Relaxed point defects in Bi7Ta3O18 (C2/m)

Each is one defect in a periodic cell, named by the atoms that it adds and removes. Nearby atoms may have rearranged, and its site needn't be the most stable one. Unless it was free, the lattice is the bulk crystal's, which may come from another functional.

Mo in place of one Ta atom (Bi28MoO72Ta11, charge -2, atomic moments summing to 2.8 μB), relaxed in HSE06:
112
Lattice="0.4301 -7.6121 -6.6462 0.4301 7.6121 -6.6462 16.145 -3.8061 0.0061" pbc="T T T"
O 10.855 -2.344 -12.872
Bi 2.418 -0.011 -12.311
O 4.5 -0.088 -12.187
Bi 12.228 -3.836 -12.032
O 8.54 -1.529 -11.462
O 3.026 -2.213 -11.187
Bi 5.288 -1.856 -11.034
O 12.999 -1.623 -10.899
Ta 14.942 -5.753 -10.681
Ta 15.005 -1.923 -10.706
O 14.599 -3.832 -10.27
Bi 8.807 -3.757 -10.204
O 11.251 -3.789 -10.011
O 0.664 -1.711 -10.005
O 6.61 -3.995 -9.916
O 16.752 -2.092 -9.872
O 6.064 -0.003 -9.939
Bi 8.59 0.006 -9.899
O 10.812 0.138 -9.893
O 2.777 0.016 -9.56
Ta 2.371 -1.895 -9.192
Ta 2.4 1.906 -9.195
O 4.413 -5.406 -9
O 4.396 -2.097 -9.014
O 4.403 2.208 -9.032
O 2.151 -3.802 -8.784
Bi 12.059 -1.901 -8.808
O 2.135 3.812 -8.795
O 14.525 -6.009 -8.669
O 9.282 -5.334 -8.684
O 14.334 -1.594 -8.707
O 14.533 1.598 -8.67
Bi 11.478 1.996 -8.749
Bi 11.481 -5.6 -8.648
O 8.972 -2.245 -8.645
O 9.25 2.311 -8.622
Bi 5.275 -0.013 -7.893
Bi 5.751 3.874 -7.869
Bi 5.839 -3.877 -7.788
O 12.834 -3.74 -7.695
Bi 14.914 -3.942 -7.648
O 6.751 1.558 -7.404
O 2.16 -6.062 -7.301
O 2.059 -1.498 -7.344
O 2.159 1.54 -7.315
O 2.044 6.089 -7.342
Bi 14.787 -7.616 -7.232
O 6.552 -5.963 -7.225
O 6.675 -1.483 -7.193
Bi 14.766 -0.027 -7.235
O 12.718 -7.754 -7.147
O 12.704 -0.089 -7.076
O 9.06 -7.674 -7.001
O 9.094 0.019 -7.034
Mo 8.565 -5.702 -6.698
Ta 8.568 -1.894 -6.726
Ta 8.524 1.88 -6.662
O 7.957 -3.723 -6.474
O 8.02 3.78 -6.497
O 10.661 -5.433 -6.351
O 10.485 -2.311 -6.282
O 10.506 2.225 -6.259
O 4.245 3.835 -6.145
Bi 2.205 -3.854 -6.022
O 4.263 -3.825 -6.049
Bi 2.194 3.783 -6.034
O 14.897 -9.949 -5.859
O 14.79 -5.363 -5.907
O 14.894 -2.331 -5.869
O 14.862 2.266 -5.888
Bi 1.998 0.008 -5.697
O 4.076 -0.045 -5.541
Bi 11.812 -3.812 -5.405
Bi 11.303 -7.565 -5.344
Bi 11.323 -0.001 -5.328
O 8.275 -1.494 -4.814
O 8.141 1.516 -4.847
O 8.004 -5.989 -4.701
O 2.534 -5.428 -4.537
O 2.611 -2.196 -4.53
O 2.59 2.206 -4.517
O 14.869 -7.634 -4.4
Bi 4.854 -1.86 -4.388
O 14.879 -0.027 -4.39
O 12.583 -6.071 -4.273
Bi 4.996 -5.665 -4.349
O 12.601 1.556 -4.331
Bi 4.96 1.906 -4.299
O 12.583 -1.604 -4.242
Ta 14.595 -1.926 -4.065
Ta 14.5 -5.754 -4.027
Bi 8.334 -3.847 -3.649
O 14.174 -3.83 -3.639
O 10.75 -3.896 -3.451
O 6.096 -3.9 -3.376
O 0.236 -1.707 -3.373
O 5.627 0.018 -3.262
O 0.211 1.698 -3.263
Bi 8.254 -0.099 -3.14
O 10.438 0.018 -3.117
O 2.388 0.007 -2.868
Ta 1.926 -1.898 -2.549
Ta 1.976 1.903 -2.536
O 3.978 -2.197 -2.352
Bi 11.689 -1.837 -2.122
O 13.943 -1.587 -2.068
O 8.435 -2.213 -2.015
Bi 4.839 0.01 -1.179
Bi 14.488 -3.948 -0.974
O 12.412 -3.765 -1.017
O 6.161 -1.589 -0.527
Ta 8.16 -1.881 -0.079

Mo in place of one Ta atom (Bi28MoO72Ta11, charge -3, atomic moments summing to 1.9 μB), loosely relaxed in HSE06:
112
Lattice="0.4301 -7.6121 -6.6462 0.4301 7.6121 -6.6462 16.145 -3.8061 0.0061" pbc="T T T"
O 10.865 -2.318 -12.945
Bi 2.437 0.037 -12.321
O 4.509 -0.07 -12.213
Bi 12.204 -3.741 -11.968
O 8.62 -1.557 -11.465
O 13.099 -1.606 -11.306
O 2.957 -2.224 -11.189
Bi 5.302 -1.885 -11.005
Ta 14.964 -5.735 -10.672
Ta 14.921 -1.911 -10.638
O 14.508 -3.775 -10.461
Bi 8.8 -3.841 -10.201
O 6.56 -3.876 -9.994
O 16.735 -5.433 -9.943
O 11.174 -3.75 -9.912
O 16.769 -2.109 -9.938
O 6.141 -0.137 -9.9
Bi 8.63 -0.014 -9.917
O 10.862 0.086 -9.714
O 2.793 0.009 -9.593
Ta 2.365 -1.896 -9.236
Ta 2.368 1.906 -9.226
O 4.357 -5.414 -8.979
O 4.356 -2.13 -9.003
O 4.396 2.216 -8.997
O 2.051 -3.809 -8.899
O 14.359 -1.505 -8.827
O 14.351 1.512 -8.835
O 2.109 3.807 -8.821
Bi 12.063 -5.812 -8.67
O 14.359 -5.83 -8.702
O 8.876 -5.454 -8.681
O 9.138 -2.218 -8.695
Bi 11.427 1.933 -8.576
O 9.176 2.262 -8.615
Bi 11.537 -2.04 -8.529
Bi 5.256 -0.014 -7.926
Bi 5.679 3.829 -7.852
Bi 5.861 -3.839 -7.697
Bi 14.948 -3.895 -7.532
O 12.859 -3.777 -7.499
O 2.09 -6.094 -7.366
O 2.072 -1.516 -7.377
O 2.119 1.517 -7.362
O 2.062 6.097 -7.362
O 12.399 -7.668 -7.342
Bi 14.691 0.006 -7.294
O 6.711 1.535 -7.328
O 6.669 -1.546 -7.219
O 8.984 -7.688 -7.093
O 6.572 -5.977 -7.111
O 9.018 -0.002 -7.092
O 12.655 -0.013 -7.024
Bi 15.182 -7.593 -6.73
Mo 8.55 -5.721 -6.725
Ta 8.544 -1.872 -6.699
Ta 8.51 1.878 -6.669
O 7.974 -3.743 -6.581
O 10.531 -2.313 -6.503
O 10.509 -5.416 -6.387
O 8.026 3.759 -6.439
Bi 2.171 -3.824 -6.256
O 10.495 2.207 -6.344
O 4.17 3.815 -6.149
Bi 2.135 3.779 -6.044
O 15.158 -9.843 -5.898
O 15.113 -5.369 -5.919
O 14.879 -2.243 -5.891
O 14.828 2.26 -5.879
O 4.828 -3.752 -5.698
Bi 2.036 -0.041 -5.692
O 4.114 -0.045 -5.573
Bi 11.294 -7.61 -5.436
Bi 11.775 -3.946 -5.347
Bi 11.306 0.003 -5.258
O 8.229 -6.046 -4.817
O 8.441 -1.561 -4.844
O 8.246 1.483 -4.824
O 12.668 -6.037 -4.673
O 2.604 -5.403 -4.575
O 2.622 -2.205 -4.551
O 14.903 -7.607 -4.497
O 2.528 2.201 -4.537
Bi 4.928 -5.576 -4.383
Bi 4.864 -1.944 -4.381
O 12.566 -1.539 -4.255
O 14.887 -0.002 -4.328
Bi 4.949 1.928 -4.251
O 12.555 1.517 -4.24
Ta 14.533 -1.887 -4.05
Ta 14.502 -5.702 -3.983
O 14.063 -3.841 -3.838
Bi 8.375 -3.808 -3.572
O 10.699 -4.012 -3.386
O 16.347 -5.492 -3.313
O 6.11 -3.892 -3.276
O 16.295 -2.189 -3.27
O 5.77 0.192 -3.165
Bi 8.299 0.036 -3.05
O 10.486 0.063 -3.083
O 2.392 -0.009 -2.923
Ta 1.931 -1.91 -2.555
Ta 1.928 1.88 -2.595
O 3.965 -2.226 -2.313
O 13.922 -1.773 -2.064
O 8.452 -2.296 -1.987
Bi 11.695 -1.831 -2.02
Bi 4.846 0.016 -1.186
O 12.426 -3.685 -0.778
Bi 14.511 -3.698 -0.842
O 6.161 -1.594 -0.509
Ta 8.118 -1.909 -0.089

W in place of one Ta atom (Bi28O72Ta11W, charge -1, atomic moments summing to 1.8 μB), loosely relaxed in r2SCAN:
112
Lattice="0.4301 -7.6121 -6.6462 0.4301 7.6121 -6.6462 16.145 -3.8061 0.0061" pbc="T T T"
O 10.844 -2.252 -12.802
Bi 2.46 0.015 -12.263
O 4.562 -0.024 -12.238
Bi 12.211 -3.804 -12.078
O 8.515 -1.546 -11.381
O 3.083 -2.212 -11.194
Bi 5.408 -1.915 -11.085
O 12.996 -1.611 -10.918
Ta 15.017 -5.711 -10.724
Ta 15.043 -1.892 -10.714
O 14.626 -3.815 -10.352
Bi 8.795 -3.809 -10.15
O 6.558 -3.823 -10.075
O 16.788 -5.574 -9.979
O 11.316 -3.805 -10.01
O 0.655 1.736 -9.969
O 6.136 -0.008 -9.93
Bi 8.63 -0.006 -9.779
O 10.889 0.001 -9.847
O 2.798 -0.046 -9.569
Ta 2.442 -1.908 -9.222
W 2.426 1.906 -9.219
O 4.441 -5.412 -9.011
O 4.458 -2.23 -9.008
O 4.451 2.187 -9.024
Bi 12.012 -5.7 -8.873
Bi 12.025 -1.907 -8.88
Bi 12.021 1.915 -8.876
O 2.152 3.841 -8.855
O 2.143 -3.826 -8.78
O 14.38 -6.006 -8.736
O 14.388 -1.609 -8.737
O 14.381 1.616 -8.736
O 8.938 -5.351 -8.546
O 8.927 -2.272 -8.541
O 8.915 2.262 -8.546
Bi 5.732 -3.802 -7.901
Bi 5.201 0.011 -7.88
Bi 5.713 3.801 -7.914
O 12.898 -3.807 -7.714
Bi 14.992 -3.803 -7.629
O 2.127 -6.116 -7.35
O 2.144 -1.568 -7.329
O 2.194 1.616 -7.335
O 2.118 6.114 -7.34
Bi 14.805 -7.615 -7.232
Bi 14.804 0.015 -7.23
O 12.735 -7.613 -7.119
O 6.597 -6.065 -7.13
O 6.585 -1.558 -7.141
O 12.735 0.004 -7.125
O 6.579 1.555 -7.126
O 9.004 -7.617 -6.924
O 8.996 -0.001 -6.919
Ta 8.498 -5.714 -6.642
Ta 8.491 -1.903 -6.64
Ta 8.492 1.903 -6.641
Ta 8.497 5.706 -6.643
O 8.008 -3.81 -6.353
O 7.994 3.804 -6.358
O 10.421 -5.372 -6.156
O 4.278 -3.81 -6.157
O 4.278 3.821 -6.157
Bi 2.209 -3.791 -6.05
O 10.401 -2.241 -6.13
O 10.406 2.249 -6.148
Bi 2.194 3.758 -6.084
O 14.888 -9.882 -5.943
O 14.872 -5.319 -5.945
O 14.876 -2.289 -5.944
O 14.854 2.277 -5.949
Bi 2.045 -0.038 -5.657
O 4.139 0.006 -5.587
Bi 11.268 -7.612 -5.381
Bi 11.776 -3.806 -5.428
Bi 11.265 0.002 -5.386
O 8.091 -6.076 -4.733
O 8.046 -1.542 -4.735
O 8.072 1.54 -4.734
O 2.635 -5.463 -4.571
O 2.617 -2.157 -4.58
O 14.855 -7.595 -4.481
O 14.838 -0.008 -4.511
O 2.624 2.211 -4.549
Bi 4.971 -5.732 -4.417
Bi 4.996 -1.885 -4.412
Bi 4.981 1.897 -4.418
O 12.557 -6.002 -4.272
O 12.561 -1.6 -4.272
O 12.556 1.602 -4.268
Ta 14.597 -5.703 -4.085
Ta 14.587 -1.901 -4.088
O 14.138 -3.797 -3.713
Bi 8.356 -3.809 -3.508
O 6.119 -3.807 -3.441
O 10.879 -3.804 -3.365
O 16.349 -5.476 -3.327
O 16.352 -2.098 -3.32
O 5.713 0.006 -3.278
O 10.455 -0.002 -3.211
Bi 8.199 -0.001 -3.131
O 2.424 0.01 -2.971
Ta 1.989 1.896 -2.552
Ta 1.974 -1.923 -2.532
O 4.022 -2.177 -2.372
Bi 11.586 -1.911 -2.231
O 13.954 -1.6 -2.09
O 8.493 -2.269 -1.901
Bi 4.785 -0.004 -1.217
O 12.459 -3.796 -1.061
Bi 14.554 -3.8 -0.971
O 6.155 -1.563 -0.482

W in place of one Ta atom (Bi28O72Ta11W, atomic moments summing to 0.9 μB), loosely relaxed in r2SCAN:
112
Lattice="0.4301 -7.6121 -6.6462 0.4301 7.6121 -6.6462 16.145 -3.8061 0.0061" pbc="T T T"
Ta 8.854 -1.913 -13.227
O 10.671 -2.247 -12.598
Bi 2.496 -0.072 -12.303
O 4.591 0.011 -12.282
Bi 12.156 -3.818 -12.056
O 2.936 -2.207 -11.255
O 8.202 -1.548 -11.283
Bi 5.861 -1.788 -11.247
O 13.018 -1.601 -10.957
Ta 15.068 -1.895 -10.77
Ta 15.063 -5.701 -10.746
O 14.61 -3.802 -10.445
O 6.56 -3.793 -10.183
Bi 8.761 -3.845 -10.116
O 0.675 1.717 -10.056
O 11.356 -3.814 -9.986
O 16.762 -5.529 -9.929
O 6.248 0.022 -9.904
O 10.919 -0.022 -9.878
O 2.837 -0.033 -9.67
Bi 8.636 0.049 -9.679
Ta 2.5 -1.926 -9.264
W 2.443 1.89 -9.248
O 4.448 -5.413 -9.031
O 4.445 -2.237 -9.007
O 4.454 2.192 -9.021
Bi 12.103 -5.69 -8.871
O 2.135 -3.831 -8.862
Bi 12.134 -1.895 -8.914
Bi 12.109 1.921 -8.874
O 2.163 3.8 -8.942
O 14.377 -6.014 -8.782
O 14.428 -1.6 -8.787
O 14.389 1.613 -8.778
O 8.722 -5.362 -8.484
O 8.708 2.25 -8.487
O 8.68 -2.308 -8.437
Bi 5.681 -3.785 -7.978
Bi 5.667 3.843 -7.99
Bi 5.16 0.014 -7.896
O 12.948 -3.814 -7.717
Bi 15.043 -3.811 -7.634
O 2.145 1.473 -7.521
O 2.155 -6.156 -7.418
O 2.179 -1.56 -7.378
O 2.155 6.075 -7.398
Bi 14.84 -7.626 -7.25
Bi 14.841 0.012 -7.238
O 12.773 -7.626 -7.133
O 12.775 -0.005 -7.135
O 6.489 -6.097 -6.936
O 6.412 -1.58 -6.905
O 6.483 1.508 -6.929
O 8.894 -7.631 -6.837
O 8.892 -0.016 -6.84
Ta 8.398 -5.704 -6.56
Ta 8.425 -1.911 -6.581
Ta 8.396 1.911 -6.562
O 4.305 -3.872 -6.191
O 7.941 -3.822 -6.214
O 10.348 2.242 -6.156
O 4.311 3.77 -6.195
O 7.933 3.79 -6.215
O 10.351 -5.377 -6.146
Bi 2.226 -3.802 -6.095
O 14.918 -9.856 -6.005
O 14.961 -5.327 -5.978
O 14.924 -2.263 -6.003
O 14.95 2.268 -5.983
Bi 2.233 3.832 -6.043
O 10.239 -2.24 -5.944
Bi 2.075 -0.172 -5.581
O 4.162 0.02 -5.641
Bi 11.284 -7.582 -5.38
Bi 11.723 -3.822 -5.407
Bi 11.279 0.035 -5.385
O 8.089 -6.04 -4.616
O 2.646 -5.414 -4.558
O 2.501 -2.192 -4.629
Bi 5.441 -1.781 -4.596
O 7.77 -1.543 -4.636
O 14.863 0.002 -4.56
O 8.096 1.574 -4.616
O 2.648 2.227 -4.587
O 14.87 -7.592 -4.535
Bi 4.978 -5.673 -4.521
Bi 4.973 1.949 -4.525
O 12.566 -5.979 -4.323
O 12.582 -1.593 -4.314
O 12.564 1.631 -4.32
Ta 14.635 -5.694 -4.112
Ta 14.617 -1.903 -4.138
O 14.136 -3.792 -3.805
O 6.124 -3.789 -3.548
Bi 8.328 -3.848 -3.47
O 0.223 1.684 -3.381
O 16.339 -5.459 -3.304
O 10.92 -3.815 -3.342
O 5.82 0.033 -3.259
O 10.488 -0.02 -3.235
O 2.445 -0.012 -3.045
Bi 8.206 0.054 -3.032
Ta 2.047 -1.946 -2.604
Ta 2.003 1.898 -2.596
O 4.025 -2.194 -2.363
Bi 11.693 -1.893 -2.267
O 13.985 -1.594 -2.143
O 8.242 -2.307 -1.792
Bi 4.727 0.006 -1.255
O 12.508 -3.809 -1.067
Bi 14.605 -3.812 -0.98
O 5.98 -1.574 -0.254

W in place of one Ta atom (Bi28O72Ta11W, charge +1), loosely relaxed in r2SCAN:
112
Lattice="0.4301 -7.6121 -6.6462 0.4301 7.6121 -6.6462 16.145 -3.8061 0.0061" pbc="T T T"
Ta 8.851 -1.918 -13.213
O 10.674 -2.232 -12.593
Bi 2.521 -0.043 -12.298
O 4.617 0.013 -12.301
Bi 12.152 -3.82 -12.07
O 2.98 -2.172 -11.252
O 8.195 -1.562 -11.275
Bi 5.83 -1.811 -11.234
O 13.055 -1.587 -10.964
Ta 15.092 -5.691 -10.763
Ta 15.083 -1.897 -10.782
O 14.615 -3.789 -10.439
O 6.556 -3.795 -10.194
Bi 8.746 -3.844 -10.115
O 11.38 -3.808 -9.988
O 0.656 -1.656 -9.964
O 0.725 1.681 -10.032
O 6.243 0.023 -9.907
O 10.912 -0.012 -9.91
O 2.867 0.036 -9.669
Bi 8.634 0.033 -9.682
Ta 2.499 -1.93 -9.252
W 2.478 1.904 -9.263
O 4.457 -5.413 -9.028
O 4.448 -2.214 -9.003
O 4.358 2.21 -8.988
O 2.136 3.745 -9.001
Bi 12.135 -5.698 -8.889
O 2.138 -3.811 -8.911
Bi 12.15 -1.906 -8.911
Bi 12.111 1.912 -8.873
O 14.413 -5.997 -8.783
O 14.457 -1.601 -8.788
O 14.392 1.613 -8.778
O 8.591 -5.354 -8.453
O 8.732 2.252 -8.473
O 8.64 -2.302 -8.433
Bi 5.693 -3.786 -7.978
Bi 5.678 3.84 -7.963
Bi 5.176 -0.001 -7.891
O 12.968 -3.798 -7.721
Bi 15.064 -3.806 -7.631
O 2.106 1.482 -7.546
O 2.178 -6.144 -7.425
O 2.174 -1.5 -7.412
O 2.159 6.057 -7.403
Bi 14.875 -7.606 -7.258
Bi 14.863 0.008 -7.254
O 12.809 -7.61 -7.134
O 12.797 -0.007 -7.135
O 6.401 -1.571 -6.887
O 6.485 1.521 -6.943
O 8.852 -7.617 -6.814
O 6.392 -6.078 -6.826
O 8.893 -0.019 -6.829
Ta 8.426 -1.919 -6.569
Ta 8.403 1.904 -6.557
Ta 8.391 -5.697 -6.534
O 4.336 -3.868 -6.175
O 7.907 -3.812 -6.201
O 4.321 3.774 -6.171
O 7.942 3.788 -6.212
Bi 2.249 -3.842 -6.05
O 10.352 2.23 -6.126
O 14.956 -9.869 -5.993
O 10.274 -5.37 -6.048
O 14.978 -5.338 -5.977
O 10.24 -2.251 -5.953
O 14.942 -2.253 -5.998
O 14.971 2.278 -5.982
Bi 2.242 3.853 -6.018
Bi 2.076 -0.161 -5.607
O 4.165 0.008 -5.645
Bi 11.299 -7.596 -5.385
Bi 11.725 -3.813 -5.398
Bi 11.286 0.034 -5.393
O 7.92 -6.027 -4.596
Bi 5.158 -5.711 -4.634
O 2.647 -5.433 -4.586
O 2.496 -2.187 -4.634
Bi 5.447 -1.802 -4.597
O 7.774 -1.544 -4.627
O 8.072 1.577 -4.611
O 2.66 2.216 -4.588
O 14.917 -7.604 -4.515
O 14.896 0.01 -4.517
Bi 4.993 1.933 -4.52
O 12.588 -5.993 -4.323
O 12.596 -1.611 -4.32
O 12.594 1.635 -4.324
Ta 14.644 -5.696 -4.112
Ta 14.634 -1.9 -4.138
O 14.156 -3.798 -3.806
O 6.139 -3.8 -3.523
Bi 8.339 -3.841 -3.45
O 0.238 1.668 -3.372
O 16.343 -5.473 -3.277
O 10.955 -3.81 -3.338
O 5.826 0.018 -3.254
O 10.504 -0.001 -3.244
O 2.45 -0.022 -3.03
Bi 8.212 0.043 -3.042
Ta 2.059 -1.918 -2.61
Ta 2.015 1.904 -2.601
O 3.988 -2.257 -2.359
Bi 11.705 -1.892 -2.258
O 13.995 -1.599 -2.141
O 8.245 -2.301 -1.783
Bi 4.73 -0.002 -1.25
O 12.522 -3.808 -1.062
Bi 14.621 -3.811 -0.998
O 5.972 -1.603 -0.27

W in place of one Ta atom (Bi28O72Ta11W, charge +1), relaxed in HSE06:
112
Lattice="0.4301 -7.6121 -6.6462 0.4301 7.6121 -6.6462 16.145 -3.8061 0.0061" pbc="T T T"
O 10.852 -2.208 -12.807
Bi 2.472 0.001 -12.333
O 4.552 -0.003 -12.216
Bi 12.174 -3.805 -12.09
O 8.538 -1.564 -11.378
O 3.056 -2.194 -11.187
Bi 5.386 -1.878 -11.037
O 13.001 -1.595 -10.933
Ta 15.023 -5.705 -10.733
Ta 15.029 -1.901 -10.734
O 14.611 -3.801 -10.363
O 6.549 -3.792 -10.059
Bi 8.756 -3.778 -10.139
O 16.785 -5.528 -9.958
O 11.317 -3.801 -10.027
O 0.65 1.724 -9.976
O 6.119 -0.003 -9.907
O 10.885 -0.013 -9.877
Bi 8.677 -0.024 -9.796
O 2.823 -0.003 -9.573
Ta 2.408 -1.904 -9.2
Ta 2.414 1.901 -9.202
O 4.438 -5.415 -9.01
O 4.433 -2.207 -9.002
O 4.436 2.2 -9.006
Bi 12.05 -5.688 -8.906
Bi 12.047 -1.928 -8.896
Bi 12.041 1.922 -8.896
O 2.16 -3.807 -8.835
O 2.17 3.805 -8.834
O 14.368 -5.997 -8.742
O 14.379 -1.611 -8.748
O 14.374 1.616 -8.738
O 8.897 -2.243 -8.552
O 8.899 -5.342 -8.468
O 8.909 2.257 -8.547
Bi 5.7 -3.781 -7.904
Bi 5.704 3.797 -7.894
Bi 5.26 -0.001 -7.843
O 12.883 -3.802 -7.718
Bi 14.963 -3.805 -7.6
O 2.136 -6.089 -7.357
O 2.136 -1.528 -7.351
O 2.134 1.52 -7.357
O 2.129 6.087 -7.352
Bi 14.79 -7.616 -7.27
Bi 14.793 0 -7.271
O 12.737 -7.619 -7.134
O 6.666 -6.055 -7.115
O 6.584 -1.592 -7.125
O 12.739 -0.001 -7.14
O 6.593 1.569 -7.119
O 8.961 -7.563 -6.905
O 8.971 -0.009 -6.919
W 8.502 -5.71 -6.643
Ta 8.499 -1.899 -6.641
Ta 8.502 1.901 -6.643
Ta 8.502 5.701 -6.646
O 8.038 -3.851 -6.378
O 8.034 3.816 -6.366
O 10.33 -5.356 -6.164
O 4.269 -3.8 -6.153
O 10.411 2.241 -6.167
O 10.388 -2.252 -6.15
O 4.265 3.807 -6.148
Bi 2.216 -3.803 -6.017
Bi 2.212 3.807 -6.017
O 14.869 -9.888 -5.938
O 14.87 -5.327 -5.931
O 14.875 -2.28 -5.935
O 14.872 2.287 -5.932
Bi 2.045 0.001 -5.679
O 4.126 -0.002 -5.56
Bi 11.306 -7.642 -5.382
Bi 11.739 -3.791 -5.422
Bi 11.298 0.008 -5.395
O 8.094 -6.071 -4.814
O 8.065 -1.55 -4.743
O 8.094 1.551 -4.739
O 2.63 2.191 -4.55
O 14.845 -7.61 -4.454
O 2.637 -5.421 -4.547
O 2.633 -2.201 -4.535
O 14.835 0.002 -4.454
Bi 4.96 -5.729 -4.385
Bi 4.968 -1.888 -4.384
Bi 4.965 1.885 -4.392
O 12.568 -6.001 -4.277
O 12.564 -1.635 -4.301
O 12.57 1.608 -4.282
Ta 14.588 -5.708 -4.085
Ta 14.597 -1.902 -4.087
O 14.184 -3.804 -3.713
Bi 8.339 -3.798 -3.459
O 6.111 -3.807 -3.402
O 10.878 -3.805 -3.377
O 16.357 -5.528 -3.312
O 5.698 0.001 -3.263
O 0.218 1.724 -3.328
Bi 8.234 -0.009 -3.184
O 10.464 0.001 -3.24
O 2.391 -0.001 -2.928
Ta 1.977 -1.902 -2.555
Ta 1.987 1.903 -2.557
O 4.011 -2.17 -2.34
Bi 11.606 -1.917 -2.257
O 13.942 -1.605 -2.106
O 8.51 -2.255 -1.896
Bi 4.835 -0.013 -1.217
O 12.449 -3.804 -1.081
Bi 14.53 -3.806 -0.963
O 6.187 -1.549 -0.489

W in place of one Ta atom (Bi28O72Ta11W, atomic moments summing to 1 μB), relaxed in HSE06:
112
Lattice="0.4301 -7.6121 -6.6462 0.4301 7.6121 -6.6462 16.145 -3.8061 0.0061" pbc="T T T"
O 10.833 -2.27 -12.815
Bi 2.471 -0.007 -12.321
O 4.551 -0.005 -12.198
Bi 12.183 -3.811 -12.098
O 8.523 -1.597 -11.36
O 3.046 -2.198 -11.198
Bi 5.392 -1.88 -11.007
O 13.019 -1.617 -10.918
Ta 15.027 -5.708 -10.733
Ta 15.019 -1.897 -10.737
O 14.645 -3.804 -10.352
Bi 8.751 -3.758 -10.164
O 6.553 -3.818 -10.052
O 11.32 -3.801 -10.035
O 0.646 -1.74 -9.971
O 0.644 1.741 -9.969
O 6.117 -0.003 -9.898
O 10.882 0.014 -9.884
Bi 8.682 -0.045 -9.77
O 2.791 -0.001 -9.584
Ta 2.417 -1.908 -9.198
Ta 2.409 1.903 -9.202
O 4.434 -5.405 -9.008
O 4.417 -2.189 -9.016
O 4.422 2.197 -9.01
Bi 12.05 -5.693 -8.922
Bi 12.045 -1.925 -8.928
Bi 12.037 1.931 -8.907
O 2.153 -3.81 -8.82
O 2.151 3.806 -8.819
O 14.385 -5.997 -8.742
O 14.389 -1.607 -8.738
O 14.378 1.613 -8.744
O 8.907 -2.211 -8.567
O 8.902 2.26 -8.551
O 8.912 -5.333 -8.45
Bi 5.725 -3.858 -7.864
Bi 5.73 3.822 -7.86
Bi 5.25 0.006 -7.835
O 12.885 -3.799 -7.738
Bi 14.964 -3.798 -7.614
O 2.136 -6.097 -7.355
O 2.132 1.513 -7.353
O 2.131 6.086 -7.352
Bi 14.788 -7.603 -7.267
O 2.133 -1.525 -7.349
Bi 14.789 0.001 -7.267
O 12.736 -7.586 -7.139
O 6.562 -5.99 -7.146
O 6.598 -1.534 -7.115
O 12.735 0.006 -7.135
O 6.589 1.559 -7.112
O 8.972 -7.634 -6.912
O 9.006 0.007 -6.923
Ta 8.528 -9.51 -6.65
W 8.5 -5.708 -6.642
Ta 8.473 -1.907 -6.634
Ta 8.501 1.904 -6.642
O 8.027 -3.784 -6.369
O 7.995 3.8 -6.357
O 10.419 -2.216 -6.16
O 10.412 2.248 -6.17
O 4.27 3.801 -6.154
O 10.438 -5.427 -6.134
O 4.27 -3.83 -6.15
Bi 2.217 -3.814 -6.02
Bi 2.216 3.806 -6.021
O 14.873 -9.892 -5.941
O 14.87 -5.321 -5.935
O 14.875 -2.278 -5.938
O 14.875 2.294 -5.936
Bi 2.04 0.001 -5.679
O 4.118 -0.002 -5.554
Bi 11.731 -3.798 -5.46
Bi 11.279 -7.559 -5.423
Bi 11.273 -0.015 -5.427
O 8.087 -6.083 -4.831
O 8.093 -1.533 -4.731
O 8.096 1.548 -4.731
O 14.852 -7.607 -4.469
O 2.62 -5.42 -4.547
O 2.626 -2.208 -4.54
O 14.854 0.001 -4.47
O 2.628 2.194 -4.545
Bi 4.958 -5.724 -4.366
Bi 4.963 -1.889 -4.369
Bi 4.972 1.876 -4.381
O 12.572 -6.012 -4.28
O 12.577 -1.602 -4.287
O 12.583 1.611 -4.278
Ta 14.592 -5.707 -4.086
Ta 14.593 -1.897 -4.088
O 14.197 -3.802 -3.712
Bi 8.333 -3.801 -3.471
O 6.114 -3.802 -3.411
O 10.893 -3.797 -3.383
O 0.214 -1.73 -3.324
O 5.685 -0.008 -3.257
O 0.216 1.731 -3.324
Bi 8.24 -0.004 -3.169
O 10.461 -0.003 -3.233
O 2.378 -0.003 -2.932
Ta 1.983 -1.908 -2.555
Ta 1.984 1.903 -2.557
O 3.999 -2.203 -2.356
Bi 11.616 -1.915 -2.274
O 13.95 -1.596 -2.103
O 8.473 -2.274 -1.905
Bi 4.84 -0.006 -1.179
O 12.459 -3.802 -1.089
Bi 14.536 -3.806 -0.962
O 6.15 -1.589 -0.472
